Relaxed structures: Cm InGa3N4(010) [wurtzite (11-20)] on Pna21 MgGeN2(010)

1 cell of InGa3N4(010) on 2 of MgGeN2(010), with [001] along [100]; the film is strained by −3.0% and −3.5% in the plane and +2.7% along its normal. The learned potential PET-MAD placed the film on the substrate, for up to three pairs of terminations. DFT then relaxed up to 6 Å on each side of the interface, with the rest of the substrate held and the rest of the film rigid, and the same atoms of each slab alone.

The interface (42 Ga, 24 Ge, 14 In, 24 Mg and 104 N atoms), relaxed in r2SCAN+rVV10:
208
Lattice="0 5.4905 0 -10.3235 0 0 0 0 56" pbc="T T F"
N -9.661 3.072 7.064
N -4.499 3.072 7.064
Mg -5.223 4.936 7.214
Mg -0.061 4.936 7.214
N -7.23 4.948 7.348
N -2.068 4.948 7.348
Ge -7.996 3.316 7.481
Ge -2.834 3.316 7.481
N -7.238 2.194 8.719
N -2.076 2.194 8.719
Ge -7.791 0.418 8.833
Ge -2.629 0.418 8.833
Mg -5.177 2.266 8.813
Mg -0.015 2.266 8.813
N -9.643 0.328 8.952
N -4.481 0.328 8.952
N -7.062 5.176 10.373
N -1.9 5.176 10.373
Mg -7.742 3.223 10.514
Mg -2.58 3.223 10.514
Ge -5.204 5.089 10.498
Ge -0.043 5.089 10.498
N -9.845 3.295 10.608
N -4.683 3.295 10.608
N -9.835 0.55 12.017
N -4.673 0.55 12.017
Ge -5.202 2.34 12.133
Ge -0.04 2.34 12.133
Mg -7.743 0.467 12.15
Mg -2.581 0.467 12.15
N -7.061 2.415 12.256
N -1.9 2.415 12.256
N -9.642 3.075 13.67
N -4.48 3.075 13.67
Ge -7.783 3.15 13.793
Ge -2.621 3.15 13.793
Mg -5.162 5.024 13.775
Mg 0 5.024 13.775
N -7.254 4.941 13.908
N -2.093 4.941 13.908
N -7.254 2.195 15.314
N -2.093 2.195 15.314
Ge -7.783 0.405 15.429
Ge -2.621 0.405 15.429
Mg -5.162 2.278 15.447
Mg 0 2.278 15.447
N -9.642 0.33 15.552
N -4.48 0.33 15.552
N -7.061 5.161 16.966
N -1.9 5.161 16.966
Mg -7.743 3.212 17.072
Mg -2.581 3.212 17.072
Ge -5.202 5.086 17.089
Ge -0.04 5.086 17.089
N -9.835 3.295 17.205
N -4.673 3.295 17.205
N -9.835 0.55 18.61
N -4.673 0.55 18.61
Mg -7.743 0.467 18.744
Mg -2.581 0.467 18.744
Ge -5.202 2.34 18.726
Ge -0.04 2.34 18.726
N -7.061 2.415 18.849
N -1.9 2.415 18.849
N -9.642 3.075 20.263
N -4.48 3.075 20.263
Ge -7.783 3.15 20.386
Ge -2.621 3.15 20.386
Mg -5.162 5.024 20.368
Mg 0 5.024 20.368
N -7.262 4.94 20.504
N -2.091 4.937 20.498
N -7.253 2.193 21.901
N -2.099 2.192 21.902
Ge -7.782 0.407 22.025
Ge -2.616 0.402 22.017
Mg -5.16 2.28 22.041
Mg -0.009 2.276 22.033
N -4.476 0.331 22.126
N -9.64 0.332 22.172
N -1.897 5.144 23.541
Ge -5.21 5.079 23.638
N -7.063 5.155 23.555
Mg -7.741 3.2 23.677
Mg -2.589 3.199 23.679
Ge -0.053 5.059 23.682
N -9.83 3.28 23.784
N -4.669 3.308 23.812
N -4.607 0.584 25.104
N -9.88 0.524 25.26
Mg -7.788 0.475 25.341
Mg -2.533 0.475 25.337
Ge -5.248 2.339 25.303
Ge -0.101 2.354 25.291
N -7.064 2.372 25.41
N -1.913 2.397 25.417
N -9.687 3.207 26.769
N -4.55 3.019 26.913
Ga -0.081 5.026 26.948
In -5.204 5.055 26.896
Ga -7.74 3.189 26.997
Ga -2.6 3.176 27.018
N -7.288 5.026 27.069
N -2.004 5.003 27.078
N -9.754 0.281 28.611
N -4.485 0.509 28.587
Ga -5.219 2.256 28.627
In -0.032 2.297 28.573
Ga -7.825 0.406 28.667
Ga -2.578 0.425 28.67
N -7.183 2.271 28.666
N -2.126 2.3 28.687
N -4.607 3.045 30.288
Ga -7.751 3.179 30.319
Ga -2.68 3.169 30.319
N -9.652 3.251 30.267
N -2.01 5.017 30.335
Ga -0.051 5.007 30.299
N -7.304 5.055 30.341
In -5.209 5.054 30.29
N -9.776 0.305 31.976
Ga -7.854 0.424 31.977
Ga -2.585 0.426 31.977
N -4.484 0.52 31.976
N -7.17 2.274 31.977
Ga -5.213 2.27 31.976
N -2.151 2.317 31.977
In -0.054 2.309 31.976
N -4.614 3.051 33.652
Ga -7.747 3.171 33.652
Ga -2.692 3.169 33.653
N -9.645 3.265 33.652
N -2.009 5.019 33.653
Ga -0.051 5.015 33.652
N -7.313 5.062 33.653
In -5.216 5.054 33.652
N -9.776 0.305 35.328
Ga -7.854 0.424 35.328
Ga -2.585 0.426 35.328
N -4.484 0.52 35.328
N -7.17 2.274 35.328
Ga -5.213 2.27 35.328
N -2.151 2.317 35.328
In -0.054 2.309 35.328
N -4.614 3.051 37.003
Ga -7.747 3.171 37.004
Ga -2.692 3.169 37.004
N -9.645 3.265 37.004
N -2.009 5.019 37.004
Ga -0.051 5.015 37.004
N -7.313 5.062 37.004
In -5.216 5.054 37.004
N -9.776 0.305 38.679
Ga -7.854 0.424 38.68
Ga -2.585 0.426 38.68
N -4.484 0.52 38.679
N -7.17 2.274 38.68
Ga -5.213 2.27 38.679
N -2.151 2.317 38.68
In -0.054 2.309 38.679
N -4.614 3.051 40.355
Ga -7.747 3.171 40.355
Ga -2.692 3.169 40.356
N -9.645 3.265 40.355
N -2.009 5.019 40.356
Ga -0.051 5.015 40.355
N -7.313 5.062 40.356
In -5.216 5.054 40.355
N -9.776 0.305 42.031
Ga -7.854 0.424 42.031
Ga -2.585 0.426 42.031
N -4.484 0.52 42.031
N -7.17 2.274 42.032
Ga -5.213 2.27 42.031
N -2.151 2.317 42.032
In -0.054 2.309 42.031
N -4.614 3.051 43.706
Ga -7.747 3.171 43.707
Ga -2.692 3.169 43.707
N -9.645 3.265 43.707
N -2.009 5.019 43.707
Ga -0.051 5.015 43.707
N -7.313 5.062 43.707
In -5.216 5.054 43.707
Ga -7.85 0.433 45.333
Ga -2.601 0.451 45.343
N -9.776 0.303 45.39
N -4.506 0.482 45.433
Ga -5.216 2.247 45.363
N -7.18 2.278 45.352
N -2.139 2.331 45.36
In -0.039 2.322 45.415
N -4.57 3.021 47.032
Ga -7.761 3.189 47.027
Ga -2.644 3.203 47.048
N -7.275 5.037 46.969
N -2.011 5.06 47.033
N -9.665 3.273 47.147
Ga -0.047 5.043 47.108
In -5.189 5.001 47.183
Ga -7.945 0.595 48.406
Ga -2.742 0.651 48.467
Ga -5.299 2.052 48.508
N -7.13 2.257 48.592
N -2.142 2.391 48.707
N -9.718 0.29 48.782
In -0.109 2.25 48.809
N -4.508 0.435 48.954

The strained slab of Cm InGa3N4(010) [wurtzite (11-20)] alone (42 Ga, 14 In and 56 N atoms), relaxed in r2SCAN+rVV10:
112
Lattice="0 5.4905 0 -10.3235 0 0 0 0 35.84" pbc="T T F"
N -9.666 3.187 6.801
In -5.261 5.015 6.924
N -4.561 3.054 6.994
N -7.296 5.132 7.065
Ga -0.135 4.807 7.24
N -1.971 5 7.173
Ga -7.902 3.397 7.294
Ga -2.786 3.338 7.359
N -4.504 0.533 8.602
In -0.021 2.258 8.574
N -9.724 0.278 8.728
Ga -2.602 0.447 8.732
Ga -7.799 0.458 8.717
N -7.171 2.314 8.736
Ga -5.21 2.301 8.657
N -2.105 2.29 8.794
N -9.665 3.228 10.327
In -5.195 5.072 10.34
N -4.608 3.051 10.375
Ga -7.763 3.202 10.419
Ga -2.684 3.178 10.428
N -2.016 5.026 10.412
Ga -0.05 4.992 10.396
N -7.293 5.077 10.408
N -9.773 0.307 12.055
Ga -7.851 0.425 12.055
Ga -2.582 0.428 12.055
N -4.481 0.521 12.055
N -7.167 2.276 12.056
Ga -5.21 2.271 12.055
N -2.148 2.318 12.056
In -0.051 2.31 12.055
N -4.612 3.052 13.73
Ga -7.744 3.173 13.731
Ga -2.689 3.171 13.731
N -9.643 3.267 13.731
N -2.006 5.021 13.731
Ga -0.048 5.016 13.731
N -7.31 5.063 13.731
In -5.213 5.055 13.731
N -9.773 0.307 15.406
Ga -7.851 0.425 15.407
Ga -2.582 0.428 15.407
N -4.481 0.521 15.407
N -7.167 2.276 15.407
Ga -5.21 2.271 15.407
N -2.148 2.318 15.407
In -0.051 2.31 15.407
N -4.612 3.052 17.082
Ga -7.744 3.173 17.083
Ga -2.689 3.171 17.083
N -9.643 3.267 17.082
N -2.006 5.021 17.083
Ga -0.048 5.016 17.082
N -7.31 5.063 17.083
In -5.213 5.055 17.082
N -9.773 0.307 18.758
Ga -7.851 0.425 18.759
Ga -2.582 0.428 18.758
N -4.481 0.521 18.758
N -7.167 2.276 18.759
Ga -5.21 2.271 18.758
N -2.148 2.318 18.759
In -0.051 2.31 18.758
N -4.612 3.052 20.434
Ga -7.744 3.173 20.434
Ga -2.689 3.171 20.434
N -9.643 3.267 20.434
N -2.006 5.021 20.434
Ga -0.048 5.016 20.434
N -7.31 5.063 20.434
In -5.213 5.055 20.434
N -9.773 0.307 22.109
Ga -7.851 0.425 22.11
Ga -2.582 0.428 22.11
N -4.481 0.521 22.11
N -7.167 2.276 22.11
Ga -5.21 2.271 22.11
N -2.148 2.318 22.11
In -0.051 2.31 22.11
N -4.612 3.052 23.785
Ga -7.744 3.173 23.786
Ga -2.689 3.171 23.786
N -9.643 3.267 23.785
N -2.006 5.021 23.786
Ga -0.048 5.016 23.785
N -7.31 5.063 23.786
In -5.213 5.055 23.785
Ga -7.847 0.434 25.412
Ga -2.598 0.453 25.422
Ga -5.213 2.248 25.441
N -7.177 2.28 25.43
N -2.136 2.333 25.439
N -9.773 0.304 25.468
N -4.503 0.484 25.512
In -0.036 2.323 25.493
N -7.272 5.039 27.048
N -4.567 3.022 27.111
Ga -7.758 3.191 27.106
Ga -2.641 3.204 27.127
N -2.008 5.061 27.112
N -9.662 3.275 27.226
Ga -0.044 5.045 27.187
In -5.186 5.003 27.261
Ga -7.942 0.597 28.485
Ga -2.739 0.652 28.546
Ga -5.296 2.054 28.587
N -7.127 2.258 28.671
N -2.139 2.392 28.786
N -9.715 0.291 28.861
In -0.106 2.252 28.888
N -4.506 0.436 29.032

The interface (42 Ga, 24 Ge, 14 In, 24 Mg and 104 N atoms), relaxed in r2SCAN+rVV10:
208
Lattice="0 5.4905 0 -10.3235 0 0 0 0 56" pbc="T T F"
N -7.242 2.248 7.067
N -2.08 2.248 7.067
Mg -5.24 2.253 7.226
Mg -0.079 2.253 7.226
N -9.616 0.36 7.343
N -4.454 0.36 7.343
Ge -7.863 0.684 7.504
Ge -2.702 0.684 7.504
N -7.038 5.142 8.747
N -1.877 5.142 8.747
Mg -7.753 3.246 8.796
Mg -2.591 3.246 8.796
Ge -5.182 5.087 8.853
Ge -0.021 5.087 8.853
N -9.848 3.3 8.961
N -4.686 3.3 8.961
N -9.836 0.559 10.379
N -4.675 0.559 10.379
Mg -7.737 0.473 10.549
Mg -2.575 0.473 10.549
Ge -5.209 2.349 10.49
Ge -0.047 2.349 10.49
N -7.064 2.425 10.61
N -1.902 2.425 10.61
N -9.642 3.075 12.027
N -4.48 3.075 12.027
Mg -5.162 5.024 12.133
Mg 0 5.024 12.133
Ge -7.783 3.15 12.15
Ge -2.621 3.15 12.15
N -7.254 4.941 12.266
N -2.093 4.941 12.266
N -7.254 2.195 13.671
N -2.093 2.195 13.671
Ge -7.783 0.405 13.787
Ge -2.621 0.405 13.787
Mg -5.162 2.278 13.805
Mg 0 2.278 13.805
N -9.642 0.33 13.91
N -4.48 0.33 13.91
N -7.061 5.161 15.324
N -1.9 5.161 15.324
Mg -7.743 3.212 15.429
Mg -2.581 3.212 15.429
Ge -5.202 5.086 15.447
Ge -0.04 5.086 15.447
N -9.835 3.295 15.562
N -4.673 3.295 15.562
N -9.835 0.55 16.968
N -4.673 0.55 16.968
Mg -7.743 0.467 17.101
Mg -2.581 0.467 17.101
Ge -5.202 2.34 17.084
Ge -0.04 2.34 17.084
N -7.061 2.415 17.206
N -1.9 2.415 17.206
N -9.642 3.075 18.62
N -4.48 3.075 18.62
Ge -7.783 3.15 18.743
Ge -2.621 3.15 18.743
Mg -5.162 5.024 18.726
Mg 0 5.024 18.726
N -7.254 4.941 18.859
N -2.093 4.941 18.859
N -7.254 2.195 20.265
N -2.093 2.195 20.265
Ge -7.783 0.405 20.38
Ge -2.621 0.405 20.38
Mg -5.162 2.278 20.398
Mg 0 2.278 20.398
N -9.639 0.325 20.502
N -4.479 0.327 20.51
N -7.061 5.148 21.901
N -1.891 5.145 21.884
Mg -7.756 3.21 22.019
Mg -2.566 3.204 22.034
Ge -5.211 5.084 22.043
Ge -0.04 5.092 22.044
N -9.846 3.299 22.196
N -4.66 3.3 22.194
N -9.806 0.565 23.534
Mg -2.622 0.452 23.617
N -4.705 0.552 23.565
Mg -7.739 0.47 23.674
Ge -5.215 2.336 23.697
Ge -0.059 2.317 23.698
N -1.912 2.346 23.807
N -7.067 2.412 23.782
N -2.005 4.903 25.19
N -9.655 3.034 25.286
N -4.48 3.063 25.285
Ge -7.773 3.189 25.296
Ge -2.585 3.21 25.293
Mg -10.283 5.05 25.309
Mg -5.251 5.043 25.334
N -7.313 4.941 25.393
N -7.132 2.258 26.771
In -2.626 0.425 26.895
N -1.996 2.458 26.916
Ga -7.832 0.436 26.962
Ga -5.187 2.276 26.982
Ga -0.05 2.292 27.001
N -9.762 0.486 27.073
N -4.716 0.456 27.063
N -9.88 3.196 28.644
In -7.78 3.195 28.566
N -4.616 3.221 28.624
Ga -2.646 3.24 28.621
N -1.921 4.983 28.608
N -7.189 5.207 28.644
Ga -5.265 5.09 28.664
Ga -0.02 5.073 28.665
N -4.734 0.442 30.335
In -2.641 0.447 30.292
N -9.766 0.482 30.33
Ga -7.807 0.49 30.304
N -7.083 2.247 30.264
Ga -5.183 2.317 30.307
Ga -0.11 2.33 30.303
N -2.037 2.455 30.283
N -9.905 3.181 31.972
In -7.808 3.189 31.971
N -4.601 3.223 31.972
Ga -2.643 3.227 31.971
N -1.914 4.977 31.971
Ga -5.284 5.073 31.972
Ga -0.016 5.071 31.971
N -7.207 5.192 31.971
N -4.744 0.435 33.648
In -2.647 0.443 33.647
N -9.763 0.478 33.647
Ga -7.805 0.482 33.647
N -7.076 2.232 33.647
Ga -5.178 2.326 33.647
Ga -0.122 2.328 33.647
N -2.045 2.446 33.647
N -9.905 3.181 35.323
In -7.808 3.189 35.323
N -4.601 3.223 35.323
Ga -2.643 3.227 35.323
N -1.914 4.977 35.323
Ga -5.284 5.073 35.323
Ga -0.016 5.071 35.323
N -7.207 5.192 35.322
N -4.744 0.435 36.999
In -2.647 0.443 36.998
N -9.763 0.478 36.999
Ga -7.805 0.482 36.998
N -7.076 2.232 36.999
Ga -5.178 2.326 36.999
Ga -0.122 2.328 36.999
N -2.045 2.446 36.998
N -9.905 3.181 38.675
In -7.808 3.189 38.674
N -4.601 3.223 38.675
Ga -2.643 3.227 38.674
N -1.914 4.977 38.674
Ga -5.284 5.073 38.675
Ga -0.016 5.071 38.675
N -7.207 5.192 38.674
N -2.045 2.446 40.35
N -4.744 0.435 40.351
In -2.647 0.443 40.35
N -9.763 0.478 40.351
Ga -7.805 0.482 40.35
N -7.076 2.232 40.35
Ga -5.178 2.326 40.35
Ga -0.122 2.328 40.35
N -9.905 3.181 42.026
In -7.808 3.189 42.026
N -4.601 3.223 42.026
Ga -2.643 3.227 42.026
N -1.914 4.977 42.026
Ga -5.284 5.073 42.026
Ga -0.016 5.071 42.026
N -7.207 5.192 42.026
N -4.744 0.435 43.702
In -2.647 0.443 43.702
N -9.763 0.478 43.702
Ga -7.805 0.482 43.702
N -7.076 2.232 43.702
Ga -5.178 2.326 43.702
Ga -0.122 2.328 43.702
N -2.045 2.446 43.701
N -4.611 3.219 45.347
Ga -0.032 5.046 45.338
Ga -5.28 5.064 45.328
N -9.893 3.166 45.355
In -7.793 3.175 45.409
Ga -2.647 3.25 45.358
N -1.937 5.015 45.428
N -7.206 5.194 45.385
N -9.765 0.438 47.028
N -4.706 0.46 46.964
Ga -5.192 2.308 47.022
Ga -0.075 2.295 47.043
N -2 2.476 47.027
Ga -7.801 0.454 47.103
N -7.096 2.224 47.142
In -2.62 0.496 47.178
Ga -5.376 4.902 48.401
Ga -2.73 3.445 48.503
Ga -0.172 4.846 48.462
N -4.56 3.24 48.587
N -9.896 3.106 48.702
In -7.863 3.247 48.804
N -7.148 5.207 48.777
N -1.939 5.062 48.949
